Relaxed surfaces of TaS3Sn (P-1)

Miller indices refer to the conventional cell with roughly a = 6.6 Å, b = 5.7 Å, c = 23.1 Å, alpha = 93.0°, beta = 87.2°, gamma = 90.0°. A slab's termination, or an adsorbate's site, needn't be the most stable one. Unless it was free, the lattice is the bulk crystal's, which may come from another functional.

A (001) slab (24 S, 8 Sn and 8 Ta atoms), relaxed in RPBE:
40
Lattice="5.8053 0 0 0.019 6.5109 0 0 0 35.3761" pbc="T T F"
S 5.798 1.38 4.445
S 2.905 3.008 4.431
S 5.807 4.636 4.445
S 2.915 6.263 4.431
Ta 3.863 1.379 6.021
Ta 0.99 3.007 6.021
Ta 3.873 4.634 6.021
Ta 1 6.262 6.021
S 5.798 1.38 7.602
S 2.906 3.008 7.614
S 5.808 4.635 7.602
S 2.915 6.263 7.614
Sn 4.132 0.118 12.248
Sn 1.098 3.371 12.241
S 4.269 2.824 12.591
S 0.974 6.078 12.591
S 1.369 2.819 14.803
S 3.874 6.072 14.811
Sn 1.231 0.115 15.135
Sn 3.995 3.367 15.134
Sn 5.669 2.85 20.241
Sn 2.924 6.11 20.242
S 5.531 0.146 20.573
S 3.045 3.404 20.565
S 2.631 0.141 22.785
S 0.139 3.398 22.785
Sn 2.768 2.848 23.128
Sn 5.821 6.105 23.135
S 1.102 1.585 27.774
S 4.004 3.213 27.762
S 1.111 4.841 27.774
S 4.013 6.469 27.762
Ta 3.037 1.587 29.355
Ta 0.114 3.214 29.355
Ta 3.046 4.842 29.355
Ta 0.123 6.47 29.355
S 1.102 1.586 30.931
S 4.004 3.213 30.945
S 1.112 4.841 30.931
S 4.014 6.469 30.945

A (001) slab (24 S, 8 Sn and 8 Ta atoms), relaxed in RPBE with the first 28 atoms held:
40
Lattice="5.8053 0 0 0.019 6.5109 0 0 0 35.3761" pbc="T T F"
S 5.798 1.38 3.195
S 2.905 3.008 3.181
S 5.807 4.636 3.195
S 2.915 6.263 3.181
Ta 3.863 1.379 4.771
Ta 0.99 3.007 4.771
Ta 3.873 4.634 4.771
Ta 1 6.262 4.771
S 5.798 1.38 6.352
S 2.906 3.008 6.364
S 5.808 4.635 6.352
S 2.915 6.263 6.364
Sn 4.132 0.118 10.998
Sn 1.098 3.371 10.991
S 4.269 2.824 11.341
S 0.974 6.078 11.341
S 1.369 2.819 13.553
S 3.874 6.072 13.561
Sn 1.231 0.115 13.885
Sn 3.995 3.367 13.884
Sn 5.669 2.85 18.991
Sn 2.924 6.11 18.992
S 5.531 0.146 19.323
S 3.045 3.404 19.315
S 2.631 0.141 21.535
S 0.139 3.398 21.535
Sn 2.768 2.848 21.878
Sn 5.821 6.105 21.885
S 4.306 0.677 26.399
S 1.418 2.303 26.421
S 4.317 3.931 26.4
S 1.428 5.559 26.421
Ta 0.408 0.676 27.996
Ta 3.358 2.305 27.996
Ta 0.419 3.933 27.996
Ta 3.368 5.561 27.996
S 4.307 0.676 29.589
S 1.418 2.303 29.566
S 4.317 3.932 29.589
S 1.428 5.559 29.566

A (001) slab with CO2H added as an adsorbate (1 C, 1 H, 2 O, 24 S, 8 Sn and 8 Ta atoms), relaxed in RPBE with the first 28 atoms held:
44
Lattice="5.8053 0 0 0.019 6.5109 0 0 0 35.3761" pbc="T T F"
S 5.798 1.38 3.195
S 2.905 3.008 3.181
S 5.807 4.636 3.195
S 2.915 6.263 3.181
Ta 3.863 1.379 4.771
Ta 0.99 3.007 4.771
Ta 3.873 4.634 4.771
Ta 1 6.262 4.771
S 5.798 1.38 6.352
S 2.906 3.008 6.364
S 5.808 4.635 6.352
S 2.915 6.263 6.364
Sn 4.132 0.118 10.998
Sn 1.098 3.371 10.991
S 4.269 2.824 11.341
S 0.974 6.078 11.341
S 1.369 2.819 13.553
S 3.874 6.072 13.561
Sn 1.231 0.115 13.885
Sn 3.995 3.367 13.884
Sn 5.669 2.85 18.991
Sn 2.924 6.11 18.992
S 5.531 0.146 19.323
S 3.045 3.404 19.315
S 2.631 0.141 21.535
S 0.139 3.398 21.535
Sn 2.768 2.848 21.878
Sn 5.821 6.105 21.885
S 4.32 3.854 26.645
S 4.32 0.612 26.651
S 1.45 5.494 26.69
S 1.439 2.228 26.797
Ta 0.364 0.55 28.276
Ta 3.443 2.233 28.274
Ta 0.374 3.918 28.255
Ta 3.412 5.492 28.251
S 1.415 2.243 29.79
S 1.46 5.482 29.834
S 4.307 0.594 29.888
S 4.324 3.872 29.882
H 1.418 4.17 31.568
C 1.425 2.242 31.744
O 1.434 1.199 32.323
O 1.444 3.455 32.263
